Relaxed structures from a DFT study of these cases:
- HfCl4 adsorbed on a full inhibitor layer of bis(dimethylamino)dimethylsilane (bound by SiMe2(NMe2)2 + H* → SiC4H12N* + C2H7N; 1.4 per nm²) on Cu2O(100) with 5.6 bridging OH per nm² (a model of copper's native oxide)
- the reaction O-H* + HfCl4 → O-HfCl3* + HCl at a full inhibitor layer of bis(dimethylamino)dimethylsilane (bound by SiMe2(NMe2)2 + H* → SiC4H12N* + C2H7N; 1.4 per nm²) on Cu2O(100) with 5.6 bridging OH per nm² (a model of copper's native oxide)
- the reaction O-[C4H12NSi]* + HfCl4 → O-HfCl3* + [C4H12NSi]Cl at a full inhibitor layer of bis(dimethylamino)dimethylsilane (bound by SiMe2(NMe2)2 + H* → SiC4H12N* + C2H7N; 1.4 per nm²) on Cu2O(100) with 5.6 bridging OH per nm² (a model of copper's native oxide)
- the reaction HfCl4 → HfCl3* + Cl* at a full inhibitor layer of bis(dimethylamino)dimethylsilane (bound by SiMe2(NMe2)2 + H* → SiC4H12N* + C2H7N; 1.4 per nm²) on Cu2O(100) with 5.6 bridging OH per nm² (a model of copper's native oxide)
- HfCl4 adsorbed on a full inhibitor layer of bis(dimethylamino)dimethylsilane (bound by SiMe2(NMe2)2 + H* → SiC4H12N* + C2H7N; 1.4 per nm²), less one molecule per cell, on Cu2O(100) with 5.6 bridging OH per nm² (a model of copper's native oxide)
- the reaction HfCl4 → HfCl3* + Cl* at a full inhibitor layer of bis(dimethylamino)dimethylsilane (bound by SiMe2(NMe2)2 + H* → SiC4H12N* + C2H7N; 1.4 per nm²), less one molecule per cell, on Cu2O(100) with 5.6 bridging OH per nm² (a model of copper's native oxide)
- the reaction O-H* + HfCl4 → O-HfCl3* + HCl at a full inhibitor layer of bis(dimethylamino)dimethylsilane (bound by SiMe2(NMe2)2 + H* → SiC4H12N* + C2H7N; 1.4 per nm²), less one molecule per cell, on Cu2O(100) with 5.6 bridging OH per nm² (a model of copper's native oxide)
- the reaction O-[C4H12NSi]* + HfCl4 → O-HfCl3* + [C4H12NSi]Cl at a full inhibitor layer of bis(dimethylamino)dimethylsilane (bound by SiMe2(NMe2)2 + H* → SiC4H12N* + C2H7N; 1.4 per nm²), less one molecule per cell, on Cu2O(100) with 5.6 bridging OH per nm² (a model of copper's native oxide)

They can include metastable forms and reference structures, such as a clean host or a free molecule. Learned potentials proposed many of the starting structures, and made any amorphous part.

A slab (C8Cu64H38N2O40Si2), relaxed in r2SCAN+rVV10 with the first 56 atoms held:
154
Lattice="11.9648 0 0 0 11.9648 0 0 0 27.5" pbc="T T F"
H 2.984 0.804 6.008
H 8.967 0.816 6.012
H 5.975 3.802 6.002
H 11.955 3.81 6.005
H 2.991 6.791 6.003
H 8.97 6.787 6
H 5.982 9.79 6.003
H 11.963 9.783 6.015
O 5.976 2.989 6.521
O 11.957 2.994 6.521
O 2.989 5.976 6.522
O 8.971 5.975 6.521
O 5.98 8.975 6.521
O 11.962 8.967 6.53
O 2.984 11.954 6.526
O 8.966 11.963 6.525
Cu 1.565 0.014 7.71
Cu 4.402 0.014 7.711
Cu 7.549 0.019 7.711
Cu 10.384 0.017 7.71
Cu 1.411 3.013 7.706
Cu 4.558 3.011 7.706
Cu 7.394 3.013 7.707
Cu 10.54 3.014 7.707
Cu 1.57 6.001 7.706
Cu 4.406 5.999 7.708
Cu 7.552 5.999 7.706
Cu 10.388 6.001 7.708
Cu 1.416 8.988 7.714
Cu 4.563 8.997 7.706
Cu 7.397 8.995 7.708
Cu 10.542 8.988 7.713
O 5.975 0.001 8.656
O 2.984 2.989 8.651
O 8.967 2.991 8.653
O 5.98 5.982 8.652
O 11.962 5.983 8.652
O 2.992 8.972 8.655
O 8.968 8.971 8.656
O 11.957 11.963 8.655
Cu 2.983 1.487 9.713
Cu 5.978 1.505 9.71
Cu 8.969 1.488 9.714
Cu 11.959 1.503 9.708
Cu 2.985 4.491 9.708
Cu 5.98 4.481 9.716
Cu 8.97 4.493 9.71
Cu 11.96 4.482 9.714
Cu 2.989 7.469 9.715
Cu 5.978 7.486 9.708
Cu 8.969 7.469 9.718
Cu 11.961 7.485 9.71
Cu 2.986 10.476 9.71
Cu 5.977 10.463 9.717
Cu 8.969 10.476 9.71
Cu 11.958 10.46 9.715
O 8.95 0 10.794
O 5.994 2.991 10.799
O 11.884 2.986 10.789
O 3.044 5.977 10.78
O 8.991 5.98 10.788
O 5.955 8.973 10.786
O 11.963 8.969 10.789
O 3.009 11.959 10.792
Cu 1.435 2.944 11.825
Cu 4.473 2.968 11.838
Cu 1.552 5.915 11.84
Cu 10.502 5.929 11.834
Cu 7.45 8.992 11.847
Cu 10.458 8.979 11.842
Cu 4.5 0.012 11.878
Cu 7.478 0.047 11.896
Cu 7.443 3.029 11.934
Cu 10.413 2.991 11.903
Cu 4.54 5.984 11.853
Cu 7.521 5.988 11.881
Cu 1.486 8.93 11.866
Cu 4.478 8.955 11.88
Cu 1.512 11.937 11.861
Cu 10.448 11.962 11.862
O 2.945 2.917 12.867
O 0.048 5.854 12.88
O 6.029 5.988 12.938
O 2.977 8.915 12.938
O 8.953 9.022 12.898
O 11.963 11.924 12.909
O 5.986 0.08 12.973
O 8.935 3.046 13.01
Cu 11.961 7.467 13.749
Cu 2.983 1.333 13.816
Cu 5.78 4.383 13.81
Cu 3.006 4.523 13.778
Cu 9.07 7.451 13.841
Cu 0.03 1.504 13.895
Cu 8.987 1.457 13.923
Cu 0.057 4.305 13.877
Cu 9.198 4.612 13.942
Cu 3.104 7.346 13.882
Cu 6.028 7.584 13.854
Cu 6.019 10.448 13.879
Cu 11.941 10.352 13.855
Cu 2.996 10.49 13.873
Cu 8.978 10.581 13.87
Cu 5.8 1.619 13.964
O 11.883 8.872 14.939
O 3.109 5.901 15.018
O 6.053 9.011 15.043
O 8.952 0.016 15.079
O 0.044 2.904 15.097
O 5.606 3.055 15.103
O 9.252 6.077 15.055
O 3.011 11.908 15.06
H 3.948 5.768 15.518
H 10.084 6.27 15.537
H 6.91 9.019 15.491
H 3.876 11.893 15.491
H 9.76 0.009 15.606
H 0.873 2.882 15.592
H 7.151 5.147 16.001
H 1.071 6.022 16.268
H 2.652 3.69 16.384
H 3.029 1.956 16.495
H 6.528 6.709 16.524
Si 5.077 3.36 16.624
H 2.381 8.035 16.578
Si 11.946 8.633 16.562
C 6.565 5.643 16.777
C 3.275 2.945 16.891
H 11.733 4.98 16.857
N 5.213 5.094 16.852
N 11.302 7.041 16.929
H 2.143 9.758 16.875
C 0.286 5.932 17.023
H 9.874 9.95 16.96
C 1.756 8.761 17.107
H 11.339 10.922 17.158
C 10.891 9.944 17.364
H 6.064 1.328 17.636
H 7.218 2.654 17.625
H 7.106 5.539 17.731
C 6.168 2.405 17.793
H 9.758 5.928 17.814
H 4.466 6.816 17.789
H 9.469 7.665 17.766
H 3.419 5.402 17.92
C 4.459 5.73 17.93
C 10.237 6.907 17.919
H 3.017 2.952 17.954
H 0.768 5.884 18.013
H 1.872 8.589 18.181
H 10.825 9.836 18.449
H 5.928 2.614 18.839
H 4.886 5.521 18.923
H 10.609 6.988 18.952

A slab (C8Cu64H38N2O40Si2), relaxed in r2SCAN+rVV10 with the first 56 atoms held:
154
Lattice="11.9648 0 0 0 11.9648 0 0 0 27.5" pbc="T T F"
H 2.984 0.804 6.008
H 8.967 0.816 6.012
H 5.975 3.802 6.002
H 11.955 3.81 6.005
H 2.991 6.791 6.003
H 8.97 6.787 6
H 5.982 9.79 6.003
H 11.963 9.783 6.015
O 5.976 2.989 6.521
O 11.957 2.994 6.521
O 2.989 5.976 6.522
O 8.971 5.975 6.521
O 5.98 8.975 6.521
O 11.962 8.967 6.53
O 2.984 11.954 6.526
O 8.966 11.963 6.525
Cu 1.565 0.014 7.71
Cu 4.402 0.014 7.711
Cu 7.549 0.019 7.711
Cu 10.384 0.017 7.71
Cu 1.411 3.013 7.706
Cu 4.558 3.011 7.706
Cu 7.394 3.013 7.707
Cu 10.54 3.014 7.707
Cu 1.57 6.001 7.706
Cu 4.406 5.999 7.708
Cu 7.552 5.999 7.706
Cu 10.388 6.001 7.708
Cu 1.416 8.988 7.714
Cu 4.563 8.997 7.706
Cu 7.397 8.995 7.708
Cu 10.542 8.988 7.713
O 5.975 0.001 8.656
O 2.984 2.989 8.651
O 8.967 2.991 8.653
O 5.98 5.982 8.652
O 11.962 5.983 8.652
O 2.992 8.972 8.655
O 8.968 8.971 8.656
O 11.957 11.963 8.655
Cu 2.983 1.487 9.713
Cu 5.978 1.505 9.71
Cu 8.969 1.488 9.714
Cu 11.959 1.503 9.708
Cu 2.985 4.491 9.708
Cu 5.98 4.481 9.716
Cu 8.97 4.493 9.71
Cu 11.96 4.482 9.714
Cu 2.989 7.469 9.715
Cu 5.978 7.486 9.708
Cu 8.969 7.469 9.718
Cu 11.961 7.485 9.71
Cu 2.986 10.476 9.71
Cu 5.977 10.463 9.717
Cu 8.969 10.476 9.71
Cu 11.958 10.46 9.715
O 8.947 0 10.793
O 5.996 2.99 10.797
O 11.877 2.987 10.788
O 3.061 5.977 10.781
O 9.006 5.979 10.785
O 5.944 8.973 10.788
O 11.929 8.969 10.789
O 3.027 11.959 10.796
Cu 1.432 2.946 11.818
Cu 4.472 2.965 11.832
Cu 1.565 5.917 11.838
Cu 10.515 5.928 11.835
Cu 4.564 5.99 11.847
Cu 10.423 8.986 11.847
Cu 4.516 0.01 11.888
Cu 7.485 0.031 11.907
Cu 10.448 0.005 11.858
Cu 7.441 3.033 11.936
Cu 10.408 2.996 11.904
Cu 7.541 5.998 11.882
Cu 1.457 8.938 11.856
Cu 4.449 8.961 11.861
Cu 7.422 8.993 11.874
Cu 1.519 11.948 11.852
O 2.943 2.919 12.858
O 0.063 5.851 12.879
O 6.053 6.003 12.938
O 2.947 8.927 12.926
O 8.926 9.022 12.916
O 0.003 11.946 12.897
O 6.002 0.055 12.992
O 8.931 3.054 13.012
Cu 0.012 7.469 13.739
Cu 2.965 1.339 13.811
Cu 5.769 4.388 13.784
Cu 2.998 4.524 13.772
Cu 9.096 7.452 13.849
Cu 11.956 10.37 13.835
Cu 0.038 1.521 13.893
Cu 8.999 1.467 13.923
Cu 0.068 4.313 13.889
Cu 9.228 4.613 13.942
Cu 3.08 7.344 13.859
Cu 5.901 7.592 13.857
Cu 5.895 10.428 13.907
Cu 2.967 10.507 13.862
Cu 8.977 10.578 13.886
Cu 5.788 1.606 13.956
O 11.915 8.885 14.916
O 3.104 5.905 15.008
O 8.966 0.027 15.074
O 0.054 2.913 15.107
O 5.577 3.056 15.071
O 9.303 6.075 15.052
O 5.816 8.993 15.073
O 2.986 11.919 15.064
H 3.951 5.769 15.495
H 10.137 6.271 15.528
H 4.943 8.977 15.487
H 3.855 11.922 15.487
H 9.765 0.02 15.617
H 0.882 2.889 15.605
H 7.164 5.138 15.928
H 1.105 6.019 16.29
H 2.66 3.712 16.42
H 6.574 6.714 16.444
H 3.037 1.978 16.522
H 2.407 8.003 16.547
Si 0.022 8.648 16.539
Si 5.091 3.377 16.603
C 6.597 5.65 16.707
N 5.239 5.114 16.81
H 2.205 9.744 16.802
C 3.295 2.967 16.912
H 11.754 4.998 16.887
N 11.338 7.062 16.919
C 0.314 5.949 17.041
H 9.936 9.986 16.953
C 1.808 8.758 17.065
H 11.414 10.948 17.116
C 10.958 9.977 17.342
H 6.102 1.351 17.603
H 7.254 2.679 17.561
H 7.151 5.547 17.652
H 9.497 7.707 17.72
C 6.207 2.429 17.753
H 9.773 5.97 17.792
H 4.52 6.844 17.755
H 3.473 5.434 17.919
C 4.513 5.758 17.901
C 10.256 6.946 17.894
H 3.061 2.975 17.98
H 0.787 5.914 18.036
H 1.936 8.611 18.141
H 10.909 9.884 18.429
H 5.991 2.643 18.803
H 4.964 5.557 18.885
H 10.615 7.036 18.931

A slab (C8Cl4Cu64H38HfN2O40Si2), relaxed in r2SCAN+rVV10 with the first 56 atoms held:
159
Lattice="11.9648 0 0 0 11.9648 0 0 0 27.5" pbc="T T F"
H 2.984 0.804 6.008
H 8.967 0.816 6.012
H 5.975 3.802 6.002
H 11.955 3.81 6.005
H 2.991 6.791 6.003
H 8.97 6.787 6
H 5.982 9.79 6.003
H 11.963 9.783 6.015
O 5.976 2.989 6.521
O 11.957 2.994 6.521
O 2.989 5.976 6.522
O 8.971 5.975 6.521
O 5.98 8.975 6.521
O 11.962 8.967 6.53
O 2.984 11.954 6.526
O 8.966 11.963 6.525
Cu 1.565 0.014 7.71
Cu 4.402 0.014 7.711
Cu 7.549 0.019 7.711
Cu 10.384 0.017 7.71
Cu 1.411 3.013 7.706
Cu 4.558 3.011 7.706
Cu 7.394 3.013 7.707
Cu 10.54 3.014 7.707
Cu 1.57 6.001 7.706
Cu 4.406 5.999 7.708
Cu 7.552 5.999 7.706
Cu 10.388 6.001 7.708
Cu 1.416 8.988 7.714
Cu 4.563 8.997 7.706
Cu 7.397 8.995 7.708
Cu 10.542 8.988 7.713
O 5.975 0.001 8.656
O 2.984 2.989 8.651
O 8.967 2.991 8.653
O 5.98 5.982 8.652
O 11.962 5.983 8.652
O 2.992 8.972 8.655
O 8.968 8.971 8.656
O 11.957 11.963 8.655
Cu 2.983 1.487 9.713
Cu 5.978 1.505 9.71
Cu 8.969 1.488 9.714
Cu 11.959 1.503 9.708
Cu 2.985 4.491 9.708
Cu 5.98 4.481 9.716
Cu 8.97 4.493 9.71
Cu 11.96 4.482 9.714
Cu 2.989 7.469 9.715
Cu 5.978 7.486 9.708
Cu 8.969 7.469 9.718
Cu 11.961 7.485 9.71
Cu 2.986 10.476 9.71
Cu 5.977 10.463 9.717
Cu 8.969 10.476 9.71
Cu 11.958 10.46 9.715
O 8.92 0 10.789
O 6.031 2.985 10.798
O 11.87 2.985 10.782
O 3.034 5.976 10.775
O 9.08 5.979 10.783
O 5.991 8.976 10.784
O 11.897 8.974 10.796
O 2.952 11.958 10.799
Cu 1.427 2.928 11.805
Cu 4.502 2.939 11.832
Cu 4.565 5.921 11.801
Cu 4.465 8.989 11.808
Cu 1.425 11.908 11.848
Cu 4.459 0.04 11.87
Cu 7.487 0.087 11.932
Cu 10.408 3.033 11.899
Cu 7.491 3.068 11.927
Cu 7.594 5.931 11.858
Cu 1.562 5.994 11.869
Cu 10.568 5.984 11.879
Cu 7.482 8.924 11.86
Cu 10.413 8.937 11.889
Cu 1.416 8.961 11.887
Cu 10.312 11.93 11.986
O 2.949 2.86 12.821
O 5.959 0.184 12.938
O 6.071 5.843 12.862
O 2.968 8.958 12.869
O 11.885 11.828 12.925
O 8.962 3.082 13.015
O 0.099 6.032 12.964
O 8.933 8.938 12.967
Cu 8.868 1.248 13.677
Cu 3.037 4.472 13.713
Cu 5.958 7.457 13.729
Cu 8.7 10.765 13.652
Cu 2.91 1.32 13.822
Cu 0.009 1.447 13.845
Cu 5.788 4.303 13.841
Cu 0.115 4.406 13.836
Cu 3.177 7.355 13.755
Cu 2.875 10.503 13.842
Cu 6.035 10.508 13.778
Cu 9.286 4.625 13.949
Cu 9.109 7.368 13.892
Cu 11.818 7.623 13.874
Cu 0.001 10.279 13.935
Cu 5.768 1.671 14.031
O 5.801 8.969 14.759
O 0.084 2.92 14.943
O 3.198 5.897 14.869
O 2.792 11.9 15.045
O 9.376 6.031 15.131
O 5.602 3.067 15.227
O 11.601 8.948 15.196
H 4.034 5.776 15.399
H 0.87 2.876 15.503
H 10.035 9.824 15.524
O 9.36 10.539 15.535
H 10.232 6.201 15.576
H 6.305 8.94 15.588
H 3.593 11.865 15.589
Cl 8.788 1.568 15.916
H 7.188 5.081 15.877
H 6.691 6.749 16.141
H 2.533 7.948 16.077
H 2.648 3.787 16.318
H 1.353 5.898 16.29
Cl 5.803 11.841 16.465
C 6.633 5.736 16.55
H 2.327 9.621 16.614
H 3.07 2.101 16.69
Si 5.072 3.547 16.704
N 5.239 5.303 16.678
Si 0.169 8.478 16.707
H 0.065 4.806 16.828
C 2.018 8.587 16.799
Hf 8.117 11.319 16.846
C 3.267 3.144 16.953
C 0.57 5.756 17.038
N 11.565 6.848 16.998
H 7.153 5.743 17.519
H 4.634 7.136 17.504
Cl 7.49 9.099 17.558
C 4.571 6.067 17.731
H 11.59 10.679 17.674
H 10.06 5.633 17.818
H 3.515 5.797 17.787
H 9.688 7.353 17.835
H 2.368 8.308 17.797
H 7.167 2.93 17.878
C 11.39 9.64 17.949
H 2.955 3.288 17.991
H 1.046 5.664 18.027
C 10.49 6.628 17.97
C 6.101 2.898 18.11
H 10.314 9.518 18.074
H 5.849 1.877 18.393
H 5.032 5.912 18.718
H 11.838 9.473 18.933
Cl 8.844 0.03 18.954
H 5.933 3.533 18.987
H 10.849 6.685 19.007

A slab (C8Cl4Cu64H38HfN2O40Si2), relaxed in r2SCAN+rVV10 with the first 56 atoms held:
159
Lattice="11.9648 0 0 0 11.9648 0 0 0 27.5" pbc="T T F"
H 2.984 0.804 6.008
H 8.967 0.816 6.012
H 5.975 3.802 6.002
H 11.955 3.81 6.005
H 2.991 6.791 6.003
H 8.97 6.787 6
H 5.982 9.79 6.003
H 11.963 9.783 6.015
O 5.976 2.989 6.521
O 11.957 2.994 6.521
O 2.989 5.976 6.522
O 8.971 5.975 6.521
O 5.98 8.975 6.521
O 11.962 8.967 6.53
O 2.984 11.954 6.526
O 8.966 11.963 6.525
Cu 1.565 0.014 7.71
Cu 4.402 0.014 7.711
Cu 7.549 0.019 7.711
Cu 10.384 0.017 7.71
Cu 1.411 3.013 7.706
Cu 4.558 3.011 7.706
Cu 7.394 3.013 7.707
Cu 10.54 3.014 7.707
Cu 1.57 6.001 7.706
Cu 4.406 5.999 7.708
Cu 7.552 5.999 7.706
Cu 10.388 6.001 7.708
Cu 1.416 8.988 7.714
Cu 4.563 8.997 7.706
Cu 7.397 8.995 7.708
Cu 10.542 8.988 7.713
O 5.975 0.001 8.656
O 2.984 2.989 8.651
O 8.967 2.991 8.653
O 5.98 5.982 8.652
O 11.962 5.983 8.652
O 2.992 8.972 8.655
O 8.968 8.971 8.656
O 11.957 11.963 8.655
Cu 2.983 1.487 9.713
Cu 5.978 1.505 9.71
Cu 8.969 1.488 9.714
Cu 11.959 1.503 9.708
Cu 2.985 4.491 9.708
Cu 5.98 4.481 9.716
Cu 8.97 4.493 9.71
Cu 11.96 4.482 9.714
Cu 2.989 7.469 9.715
Cu 5.978 7.486 9.708
Cu 8.969 7.469 9.718
Cu 11.961 7.485 9.71
Cu 2.986 10.476 9.71
Cu 5.977 10.463 9.717
Cu 8.969 10.476 9.71
Cu 11.958 10.46 9.715
O 8.926 0 10.787
O 6.01 2.986 10.799
O 11.872 2.985 10.781
O 3.018 5.976 10.776
O 9.068 5.98 10.786
O 5.989 8.976 10.783
O 11.907 8.973 10.798
O 2.978 11.959 10.8
Cu 1.423 2.928 11.811
Cu 4.483 2.938 11.838
Cu 4.545 5.914 11.807
Cu 4.468 8.988 11.813
Cu 1.447 11.9 11.841
Cu 4.485 0.051 11.875
Cu 7.501 0.104 11.941
Cu 10.399 3.044 11.884
Cu 7.48 3.08 11.91
Cu 7.582 5.921 11.863
Cu 1.547 5.994 11.874
Cu 10.554 5.99 11.885
Cu 1.43 8.948 11.882
Cu 7.482 8.929 11.855
Cu 10.417 8.936 11.883
Cu 10.336 11.912 11.96
O 2.934 2.863 12.837
O 6.055 5.828 12.861
O 2.975 8.946 12.875
O 11.904 11.79 12.907
O 5.978 0.205 12.954
O 8.951 3.103 12.997
O 0.085 6.03 12.97
O 8.935 8.948 12.959
Cu 8.973 1.263 13.649
Cu 8.739 10.78 13.642
Cu 3.008 4.476 13.729
Cu 5.97 7.444 13.725
Cu 2.897 1.313 13.825
Cu 11.896 1.413 13.822
Cu 0.056 4.399 13.829
Cu 3.16 7.349 13.773
Cu 2.849 10.488 13.848
Cu 6.069 10.521 13.775
Cu 5.743 4.309 13.862
Cu 9.067 7.376 13.894
Cu 11.788 7.612 13.888
Cu 11.951 10.258 13.942
Cu 5.707 1.679 14.048
Cu 9.244 4.645 13.951
O 5.851 8.968 14.74
O 11.941 2.895 14.91
O 3.142 5.898 14.894
O 2.756 11.89 15.04
O 9.299 6.043 15.146
O 5.514 3.077 15.241
O 11.567 8.938 15.206
H 0.732 2.842 15.508
H 3.96 5.77 15.452
H 9.999 9.841 15.546
O 9.352 10.58 15.546
H 10.144 6.221 15.611
H 6.36 8.93 15.566
H 3.546 11.85 15.598
Cl 8.709 1.588 15.881
H 7.081 5.131 15.945
H 2.477 7.877 16.149
H 1.227 5.866 16.247
H 2.545 3.748 16.312
H 6.544 6.775 16.285
Cl 5.766 11.821 16.456
C 6.509 5.743 16.646
H 2.287 9.575 16.609
H 2.98 2.061 16.661
Si 4.969 3.524 16.724
N 5.123 5.28 16.746
Si 0.113 8.464 16.723
H 11.889 4.796 16.796
C 1.963 8.554 16.834
C 3.164 3.102 16.944
Hf 8.087 11.343 16.851
C 0.458 5.73 17.01
N 11.479 6.846 17.011
H 7.025 5.715 17.617
Cl 7.493 9.117 17.565
H 4.519 7.071 17.658
H 11.577 10.673 17.697
H 3.37 5.739 17.825
C 4.43 5.993 17.821
H 2.295 8.316 17.848
H 7.049 2.826 17.884
H 9.963 5.658 17.851
H 9.644 7.387 17.916
H 2.84 3.226 17.98
H 0.955 5.608 17.985
C 10.427 6.636 18.011
C 11.339 9.638 17.958
C 5.984 2.837 18.123
H 10.257 9.547 18.054
H 5.692 1.827 18.403
H 4.851 5.772 18.812
Cl 8.8 0.079 18.953
H 5.847 3.475 19.002
H 10.82 6.658 19.037
H 11.756 9.449 18.951

A slab (C8Cu64H38N2O40Si2), relaxed in r2SCAN+rVV10 with the first 56 atoms held:
154
Lattice="11.9648 0 0 0 11.9648 0 0 0 27.5" pbc="T T F"
H 2.984 0.804 6.008
H 8.967 0.816 6.012
H 5.975 3.802 6.002
H 11.955 3.81 6.005
H 2.991 6.791 6.003
H 8.97 6.787 6
H 5.982 9.79 6.003
H 11.963 9.783 6.015
O 5.976 2.989 6.521
O 11.957 2.994 6.521
O 2.989 5.976 6.522
O 8.971 5.975 6.521
O 5.98 8.975 6.521
O 11.962 8.967 6.53
O 2.984 11.954 6.526
O 8.966 11.963 6.525
Cu 1.565 0.014 7.71
Cu 4.402 0.014 7.711
Cu 7.549 0.019 7.711
Cu 10.384 0.017 7.71
Cu 1.411 3.013 7.706
Cu 4.558 3.011 7.706
Cu 7.394 3.013 7.707
Cu 10.54 3.014 7.707
Cu 1.57 6.001 7.706
Cu 4.406 5.999 7.708
Cu 7.552 5.999 7.706
Cu 10.388 6.001 7.708
Cu 1.416 8.988 7.714
Cu 4.563 8.997 7.706
Cu 7.397 8.995 7.708
Cu 10.542 8.988 7.713
O 5.975 0.001 8.656
O 2.984 2.989 8.651
O 8.967 2.991 8.653
O 5.98 5.982 8.652
O 11.962 5.983 8.652
O 2.992 8.972 8.655
O 8.968 8.971 8.656
O 11.957 11.963 8.655
Cu 2.983 1.487 9.713
Cu 5.978 1.505 9.71
Cu 8.969 1.488 9.714
Cu 11.959 1.503 9.708
Cu 2.985 4.491 9.708
Cu 5.98 4.481 9.716
Cu 8.97 4.493 9.71
Cu 11.96 4.482 9.714
Cu 2.989 7.469 9.715
Cu 5.978 7.486 9.708
Cu 8.969 7.469 9.718
Cu 11.961 7.485 9.71
Cu 2.986 10.476 9.71
Cu 5.977 10.463 9.717
Cu 8.969 10.476 9.71
Cu 11.958 10.46 9.715
O 8.949 0.001 10.795
O 6 2.99 10.8
O 11.889 2.986 10.787
O 3.056 5.978 10.78
O 8.989 5.98 10.788
O 0.002 8.969 10.789
O 5.953 8.973 10.788
O 2.989 11.959 10.794
Cu 1.44 2.944 11.824
Cu 4.476 2.965 11.832
Cu 1.561 5.923 11.836
Cu 10.504 5.936 11.828
Cu 7.453 8.992 11.845
Cu 10.461 8.991 11.842
Cu 4.48 0.002 11.878
Cu 7.466 0.044 11.885
Cu 7.451 3.043 11.933
Cu 10.42 3.005 11.902
Cu 4.551 5.983 11.853
Cu 7.522 5.993 11.885
Cu 1.486 8.93 11.873
Cu 4.478 8.958 11.883
Cu 1.492 11.935 11.867
Cu 10.439 11.961 11.873
O 2.952 2.915 12.864
O 0.054 5.864 12.868
O 6.034 5.984 12.947
O 2.978 8.92 12.944
O 8.956 9.041 12.895
O 11.947 11.916 12.924
O 5.972 0.06 12.965
O 8.944 3.084 13.007
Cu 2.971 1.332 13.814
Cu 5.776 4.372 13.806
Cu 3.016 4.523 13.773
Cu 9.073 7.474 13.845
Cu 11.958 7.468 13.751
Cu 0.031 1.504 13.895
Cu 8.951 1.493 13.912
Cu 0.069 4.314 13.862
Cu 9.205 4.647 13.944
Cu 3.116 7.353 13.89
Cu 6.015 7.586 13.856
Cu 11.942 10.34 13.864
Cu 6.029 10.438 13.89
Cu 2.969 10.491 13.883
Cu 8.916 10.602 13.866
Cu 5.789 1.598 13.958
O 11.876 8.86 14.95
O 3.133 5.9 15.012
O 8.949 0.049 15.062
O 0.053 2.917 15.08
O 5.603 3.035 15.094
O 9.245 6.106 15.061
O 6.064 9.003 15.06
O 2.984 11.912 15.065
H 3.972 5.765 15.507
H 6.93 8.981 15.488
H 3.844 11.892 15.507
H 8.139 0.07 15.585
H 0.878 2.893 15.582
H 10.068 6.304 15.565
H 7.181 5.088 16.011
H 1.086 6.134 16.162
H 2.651 3.704 16.386
H 3.007 1.965 16.486
H 6.578 6.661 16.516
Si 5.074 3.341 16.616
Si 11.802 8.654 16.577
H 11.849 4.988 16.774
C 6.599 5.598 16.781
H 2.265 8.263 16.769
C 3.268 2.949 16.885
N 5.24 5.068 16.855
C 0.337 5.972 16.942
N 11.27 7.009 16.909
H 9.558 9.653 16.855
H 1.872 9.96 17.04
H 10.82 10.863 16.98
C 1.55 8.936 17.253
C 10.553 9.843 17.269
H 5.99 1.277 17.636
H 7.207 2.553 17.583
H 7.134 5.498 17.738
H 4.481 6.807 17.749
C 6.15 2.35 17.773
H 3.014 2.954 17.949
H 3.45 5.387 17.921
C 4.486 5.725 17.918
H 9.866 5.773 17.861
H 0.86 5.943 17.911
H 9.455 7.487 17.871
C 10.28 6.781 17.96
H 1.609 8.775 18.333
H 10.487 9.803 18.359
H 5.942 2.579 18.821
H 4.919 5.546 18.914
H 10.709 6.869 18.97
